Relaxed structures from a DFT study of these cases:
- an O vacancy with 2 N in place of 2 O beside it near the interface of amorphous Al2O3 on amorphous InGaZnO4
- an O vacancy near the interface of amorphous Al2O3 on amorphous InGaZnO4

They can include metastable forms and reference structures, such as a clean host or a free molecule. Learned potentials proposed many of the starting structures, and made any amorphous part.

A periodic cell (Al52Ga20In20N2O155Zn20), relaxed in HSE06:
269
Lattice="11 0 0 0 11 0 0 0 25.6374" pbc="T T T"
O 7.556 9.479 0.236
O 0.297 9.905 0.216
Ga 8.318 3.733 0.324
In 2.545 3.902 0.491
Zn 6.959 0.265 0.739
Zn 3.567 0.571 0.725
O 5.694 7.182 0.657
Ga 5.773 5.298 1.012
In 9.41 9.108 1.012
O 8.962 5.323 1.108
In 3.581 7.512 1.076
O 1.415 7.707 1.125
O 5.897 3.226 1.173
In 10.955 6.142 1.195
O 3.883 5.301 1.384
O 9.079 2.657 1.639
Zn 10.989 2.884 1.634
O 3.361 9.835 1.648
O 0.39 0.954 1.71
O 3.116 2.228 1.715
Zn 1.468 9.636 1.824
O 0.932 4.465 2.175
O 5.907 0.413 2.434
O 9.651 7.599 2.473
O 8.78 10.601 2.453
Ga 5.886 2.243 2.674
O 6.297 5.473 2.86
Zn 8.458 5.863 2.951
Ga 10.357 0.289 3.062
O 4.182 7.604 3.085
Zn 4.394 4.798 3.29
Ga 2.923 2.061 3.527
O 0.411 9.738 3.493
In 4.239 9.837 3.545
Zn 8.933 2.885 3.556
O 0.921 6.694 3.671
O 4.649 2.885 3.938
O 7.187 2.26 3.978
Ga 1.09 4.852 4.039
Ga 10.669 8.011 3.967
O 9.608 4.583 4.142
In 7.325 10.884 4.123
O 2.972 0.392 4.24
In 5.971 7.196 4.219
O 1.59 2.99 4.329
Zn 2.707 7.126 4.268
O 6.038 9.262 4.286
O 10.102 1.406 4.492
O 3.045 5.213 4.573
O 7.932 6.818 4.774
Zn 1.599 10.209 5.045
O 2.945 8.824 5.123
O 8.681 10.014 5.477
Ga 5.9 2.538 5.597
Zn 0.245 2.805 5.709
O 6.39 0.771 5.845
O 10.603 8.11 5.759
In 8.541 5.025 5.883
O 0.818 4.9 5.98
O 5.067 6.777 6.087
In 2.782 4.123 6.425
In 9.744 0.46 6.466
In 8.581 8.145 6.531
O 4.206 2.454 6.582
N 6.891 3.884 6.585
O 0.766 10.725 6.712
Zn 0.155 6.521 6.856
In 3.881 8.249 6.91
O 9.813 2.572 7.01
Zn 2.862 0.983 7.066
O 1.569 2.523 7.214
Zn 5.695 5.345 7.297
O 4.115 10.361 7.279
N 9.245 6.268 7.426
O 1.72 7.699 7.605
In 6.34 10.813 7.648
O 7.011 8.821 7.766
Ga 0.815 9.315 7.914
O 8.381 0.504 8.082
In 7.923 2.668 8.115
O 4.002 4.59 8.063
Ga 4.408 2.741 8.554
O 6.059 1.881 8.688
O 10.135 9.136 8.691
In 0.133 3.029 8.771
O 4.258 8.267 8.989
O 3.352 1.161 9.094
Zn 8.45 5.61 9.068
O 6.162 5.954 9.181
Ga 3.886 10.191 9.178
O 1.995 9.766 9.342
O 9.117 3.758 9.477
O 10.945 1.131 9.562
Zn 2.246 7.596 9.553
In 6.341 8.116 9.618
O 5.686 10.354 9.762
O 1.577 3.925 9.947
In 9.344 10.937 9.923
Zn 1.667 0.546 10.097
Ga 4.734 5.295 10.233
Ga 9.983 7.965 10.174
O 8.297 7.167 10.31
O 4.475 3.447 10.353
O 0.474 6.96 10.387
Zn 6.141 1.198 10.555
O 8.054 1.302 10.746
O 3.262 6.432 10.681
Ga 2.807 3.063 11.13
O 9.789 9.422 11.333
In 1.159 5.355 11.558
O 2.135 1.463 11.695
In 9.073 2.79 11.683
O 3.372 9.353 11.845
O 5.452 5.928 11.92
Ga 4.229 7.511 11.946
Zn 7.528 6.278 12.01
O 5.887 8.486 11.961
O 10.827 3.731 12.091
O 5.227 1.211 12.238
O 8.1 4.511 12.403
Zn 4.986 10.325 12.415
O 2.79 4.308 12.455
O 10.144 1.179 12.872
Ga 0.969 1.302 13.102
Ga 9.79 8.941 13.108
O 8.292 7.756 13.239
Ga 2.279 9.107 13.332
Zn 4.331 4.917 13.376
O 0.546 8.264 13.433
O 3.289 7.331 13.492
O 0.539 5.581 13.623
Ga 5.906 2.043 13.689
O 7.757 2.199 13.822
Al 10.936 3.969 13.846
Ga 6.678 8.444 13.771
O 1.544 10.767 13.926
O 5.837 3.853 13.988
Al 7.733 4.056 14.066
O 6.234 10.188 14.084
O 1.02 2.669 14.318
Al 0.636 6.945 14.639
O 9.486 9.928 14.602
In 9.282 1.058 14.807
O 9.459 3.866 14.839
O 7.456 5.57 15.044
O 3.085 9.208 15.104
O 5.741 7.606 15.227
O 4.134 5.689 15.345
Al 3.644 7.491 15.316
O 5.307 1.451 15.38
O 10.201 7.218 15.604
O 1.974 6.738 15.717
Al 1.94 10.431 15.672
Al 6.178 10.934 15.682
Al 5.825 5.679 15.835
O 3.067 3.398 15.866
Al 9.832 8.954 16.047
Al 1.379 2.538 16.097
Al 2.486 5.049 16.128
Al 8.64 6.473 16.055
O 7.818 0.298 16.237
O 2.218 1.006 16.311
O 10.526 1.885 16.396
Al 4.591 2.751 16.43
O 0.703 4.265 16.415
O 8.196 8.228 16.378
O 0.457 9.655 16.393
Al 9.845 3.574 16.675
O 5.752 4.086 16.777
O 5.532 9.751 16.806
Al 6.512 8.211 16.935
O 8.078 2.79 17.233
O 8.919 5.13 17.203
O 3.956 7.675 17.291
O 6.644 6.384 17.37
Al 7.288 4.299 17.623
O 2.722 10.167 17.693
Al 7.913 1.143 17.786
O 4.296 1.915 17.941
O 2.598 5.23 17.89
Al 4.189 9.316 17.852
O 1.527 2.531 18.121
Al 0.975 9.574 18.104
Al 2.628 1.047 18.158
Al 2.755 6.89 18.357
O 10.281 3.478 18.534
Al 1.121 4.321 18.482
O 1.383 7.943 18.579
O 10.195 9.078 18.596
O 6.498 0.532 18.665
Al 10.901 1.794 18.741
O 6.738 8.487 18.72
O 9.34 0.805 18.767
O 0.863 0.181 18.882
O 0.099 5.745 18.862
Al 7.203 6.772 19.145
Al 9.458 5.031 19.221
O 7.454 4.723 19.333
O 8.935 6.815 19.349
Al 10.691 7.422 19.282
Al 5.119 1.497 19.484
O 4.559 9.347 19.638
Al 9.501 10.298 19.675
Al 6.393 9.962 19.795
O 3.347 0.87 19.903
O 3.477 6.758 19.965
O 1.853 4.266 20.308
O 5.959 6.382 20.362
O 0.452 1.891 20.518
O 5.981 2.792 20.476
O 8.005 10.168 20.515
Al 4.861 7.765 20.745
Al 0.987 0.177 20.761
Al 6.157 4.616 20.785
O 5.578 0.344 20.895
O 2.08 9.742 20.876
O 9.776 4.699 20.953
Al 2.947 5.463 21.03
O 0.117 7.454 21.006
Al 3.769 10.459 20.965
O 10.446 10.366 21.12
Al 1.323 3.033 21.456
O 6.215 8.777 21.466
O 4.374 4.57 21.645
Al 6.595 1.656 21.831
Al 0.075 5.764 21.806
Al 1.675 8.15 21.772
O 3.637 8.248 22.018
Al 7.601 9.619 22.141
O 1.848 6.276 22.153
O 8.261 2.344 22.265
O 7.196 4.852 22.3
Al 8.878 4.192 22.393
O 2.695 2.459 22.509
O 1.022 0.42 22.583
O 0.467 3.991 22.64
O 3.884 10.938 22.779
Al 4.147 3.371 22.93
Al 10.622 10.219 22.896
O 6.998 0.102 23.02
O 9.063 9.073 23.011
O 9.802 5.927 23.097
O 5.605 2.385 23.151
Al 2.487 0.859 23.324
O 0.769 8.817 23.281
O 5.049 6.444 23.639
Al 4.163 7.909 23.636
Al 6.602 5.766 23.695
Al 9.302 7.453 23.764
Al 5.365 10.834 23.76
Al 8.713 1.723 23.874
O 10.006 0.534 24.201
O 9.334 3.538 24.212
O 7.598 7.165 24.203
Al 0.112 3.957 24.326
O 5.367 9.125 24.258
O 4.068 3.476 24.708
O 2.853 8.033 24.781
O 2.181 0.568 24.996
Al 5.724 2.618 25.036
Al 1.054 8.368 25.012
O 6.723 4.619 25.085
O 7.521 1.961 25.185
O 1.01 5.153 25.234
O 10.28 7.654 25.234
Al 6.562 8.218 25.197
O 5.217 0.799 25.262
O 0.612 2.594 25.341
Al 0.458 0.748 25.49

A periodic cell (Al52Ga20In20O158Zn20), relaxed in r2SCAN:
270
Lattice="11 0 0 0 11 0 0 0 25.6374" pbc="T T T"
O 7.488 9.362 0.144
O 0.374 9.925 0.112
In 2.539 3.596 0.187
Ga 8.362 3.783 0.15
O 5.584 6.969 0.477
Zn 3.601 0.326 0.64
Zn 6.916 0.189 0.8
In 9.393 9.148 0.901
O 5.634 3.074 1.044
Ga 5.607 5.064 0.971
O 9.051 5.375 0.991
In 3.554 7.45 1.083
O 3.684 5.17 1.212
O 1.411 7.777 1.171
In 10.954 6.26 1.328
O 0.321 0.955 1.547
O 9.035 2.747 1.533
Zn 10.943 2.907 1.526
O 3.115 2.008 1.59
O 3.295 9.717 1.65
Zn 1.377 9.673 1.868
O 8.566 10.725 2.103
O 5.597 0.335 2.384
Ga 5.127 2.209 2.548
O 9.582 7.712 2.499
O 6.447 5.282 2.582
Zn 8.252 6.066 2.712
Ga 10.131 0.454 2.812
Zn 3.097 4.816 3.019
O 1.226 5.681 3.016
O 4.144 7.498 3.096
Ga 2.402 1.966 3.339
O 0.866 3.01 3.304
Zn 8.469 3.006 3.343
O 0.166 9.957 3.401
In 4.306 9.671 3.521
O 6.664 2.304 3.691
O 3.888 3.089 3.766
In 7.281 0.077 3.919
O 9.437 4.593 4.04
Ga 10.068 8.509 4.138
O 2.84 0.405 4.216
O 9.317 1.311 4.184
Ga 0.299 4.594 4.193
Zn 2.24 7.168 4.226
In 5.519 6.191 4.264
O 7.637 6.74 4.538
O 6.064 9.539 4.624
O 3.449 5.619 4.792
O 0.402 7.598 4.96
O 2.937 8.87 5.037
Zn 1.447 10.127 4.97
O 8.857 9.615 5.067
Ga 6.136 2.615 5.465
O 6.297 4.446 5.483
In 8.361 5.012 5.831
O 7.112 1.038 5.921
In 7.345 8.291 5.93
O 0.865 4.804 5.956
In 3.166 4.015 6.063
In 9.46 0.55 6.202
Zn 3.302 0.889 6.191
O 1.973 2.307 6.245
O 5.464 7.09 6.285
O 4.617 2.342 6.456
O 0.41 10.641 6.503
O 9.489 2.789 6.668
Zn 0.321 2.973 6.681
Zn 0.474 6.655 6.684
O 9.089 6.823 6.693
In 3.9 8.368 6.836
O 4.306 10.515 7.152
Zn 5.776 5.478 7.453
O 1.774 7.897 7.579
In 6.442 0.071 7.687
O 7.57 4.605 7.755
O 7.026 9.075 7.82
O 4.104 4.519 7.881
O 9.916 6.5 7.913
Ga 0.815 9.512 7.9
O 8.571 0.534 8.117
In 8.258 2.67 8.436
Ga 4.536 2.812 8.501
O 6.233 2.026 8.663
O 10.277 9.267 8.856
O 4.198 8.492 8.95
Ga 3.897 10.439 9.045
O 3.493 1.385 9.118
Zn 8.411 5.686 9.125
O 2.027 10.078 9.231
O 6.084 6.25 9.33
O 10.949 1.5 9.524
Zn 2.379 7.768 9.538
In 6.318 8.345 9.647
Zn 1.722 0.904 9.842
O 5.635 10.531 9.842
O 9.143 3.933 9.853
In 9.539 10.983 9.949
In 0.132 3.528 9.986
O 1.982 4.223 10.202
Ga 10.134 7.987 10.199
O 4.713 3.555 10.392
O 8.437 7.195 10.35
Ga 4.937 5.39 10.46
O 0.72 7.093 10.495
Zn 6.154 1.357 10.553
O 8.099 1.359 10.659
O 3.451 6.572 10.749
Ga 3.115 3.098 11.288
O 9.886 9.45 11.412
O 2.154 1.571 11.636
In 1.716 5.733 11.811
In 8.947 2.692 11.942
O 3.439 9.378 11.905
Zn 7.727 6.331 12.03
Ga 4.366 7.63 12.039
O 5.989 8.611 11.974
O 10.849 3.604 12.087
O 5.61 6.03 12.134
O 5.224 1.339 12.256
Zn 5.058 10.424 12.306
O 8.149 4.548 12.528
O 3.037 4.293 12.669
O 10.181 1.092 12.907
Ga 1.021 1.307 13.059
Ga 9.863 8.971 13.158
O 8.377 7.769 13.316
Ga 2.307 9.13 13.334
Zn 4.555 4.996 13.51
O 3.282 7.259 13.48
O 0.613 8.247 13.491
O 0.622 5.571 13.635
Ga 5.958 2.04 13.748
Al 0 3.96 13.811
Ga 6.76 8.493 13.787
O 7.832 2.178 13.851
O 1.597 10.789 13.925
O 5.944 3.829 14.149
O 6.301 10.244 14.076
Al 7.795 4.083 14.176
O 1.055 2.65 14.323
Al 0.682 6.933 14.694
O 9.566 9.896 14.695
In 9.376 1.002 14.876
O 9.543 3.861 14.862
O 7.514 5.582 15.129
O 3.149 9.196 15.089
O 5.794 7.627 15.235
Al 3.698 7.487 15.329
O 5.363 1.446 15.425
O 4.208 5.698 15.417
O 2.036 6.722 15.747
O 10.282 7.187 15.696
Al 2.007 10.424 15.665
Al 6.226 10.924 15.694
O 3.123 3.39 15.874
Al 5.891 5.689 15.925
Al 1.445 2.523 16.099
Al 8.71 6.468 16.114
Al 2.546 5.034 16.151
Al 9.909 8.931 16.159
O 7.868 0.262 16.259
O 2.282 0.991 16.313
O 8.258 8.214 16.414
O 0.556 9.629 16.4
O 10.603 1.866 16.456
Al 4.65 2.759 16.453
O 0.758 4.247 16.455
Al 9.92 3.573 16.703
O 5.579 9.742 16.816
O 5.797 4.09 16.867
Al 6.577 8.221 16.944
O 8.133 2.749 17.21
O 8.973 5.105 17.24
O 4.009 7.66 17.297
O 6.693 6.4 17.424
Al 7.366 4.248 17.657
O 2.785 10.142 17.698
Al 7.947 1.111 17.798
O 4.329 1.893 17.939
O 2.655 5.202 17.915
Al 4.248 9.294 17.866
O 1.581 2.501 18.141
Al 1.059 9.537 18.108
Al 2.676 1.016 18.157
Al 2.822 6.865 18.364
Al 1.175 4.286 18.502
O 10.226 9.022 18.528
O 10.311 3.439 18.578
O 1.432 7.897 18.588
O 6.535 0.484 18.667
Al 10.938 1.753 18.721
O 6.838 8.499 18.725
O 9.374 0.758 18.767
O 0.9 0.146 18.871
O 0.131 5.691 18.897
Al 7.271 6.79 19.159
Al 9.504 4.977 19.318
Al 10.75 7.371 19.298
O 7.551 4.643 19.366
O 8.99 6.778 19.425
Al 5.142 1.424 19.454
O 4.623 9.28 19.641
Al 9.533 10.234 19.645
Al 6.447 9.918 19.81
O 3.419 0.777 19.886
O 3.551 6.717 19.962
O 1.869 4.232 20.304
O 6.028 6.334 20.337
O 6.033 2.724 20.388
O 0.46 1.847 20.522
O 8.059 10.126 20.533
Al 1.004 0.13 20.75
Al 6.198 4.559 20.719
Al 4.921 7.692 20.773
O 2.088 9.681 20.823
O 5.644 0.265 20.904
Al 3.014 5.402 20.995
O 0.19 7.37 21.018
Al 3.783 10.337 20.962
O 9.805 4.642 21.092
O 10.491 10.264 21.083
Al 1.358 2.982 21.454
O 4.438 4.457 21.505
O 6.283 8.7 21.459
Al 6.605 1.586 21.705
Al 1.736 8.099 21.767
Al 0.215 5.694 21.87
O 3.686 8.271 21.992
Al 7.695 9.467 22.128
O 8.277 2.103 22.198
O 7.218 4.688 22.246
O 1.993 6.253 22.151
Al 8.804 3.849 22.332
O 2.777 2.326 22.353
O 1.05 0.345 22.568
O 0.685 3.991 22.695
Al 4.218 3.239 22.762
O 3.927 10.842 22.752
Al 10.675 10.106 22.864
O 9.144 8.919 22.976
O 5.664 2.253 23.051
O 7.13 10.95 23.089
Al 2.541 0.794 23.26
O 0.846 8.762 23.262
O 10.267 5.937 23.359
O 5.092 6.339 23.388
Al 6.619 5.625 23.639
Al 4.158 7.766 23.604
Al 5.405 10.672 23.731
Al 8.435 1.197 23.77
Al 9.386 7.349 23.826
O 9.965 0.378 24.115
O 9.279 3.656 24.089
O 7.655 7.002 24.15
O 5.374 8.97 24.197
Al 10.991 4.232 24.283
O 4.102 3.395 24.509
O 2.849 7.898 24.749
O 2.209 0.672 24.939
Al 5.739 2.498 24.955
O 6.69 4.467 25.021
Al 1.093 8.365 25.017
O 7.507 1.841 25.124
Al 6.556 8.045 25.15
O 5.218 0.671 25.18
O 0.52 2.643 25.228
O 10.308 7.689 25.287
Al 0.445 0.757 25.356
O 0.974 5.06 25.534
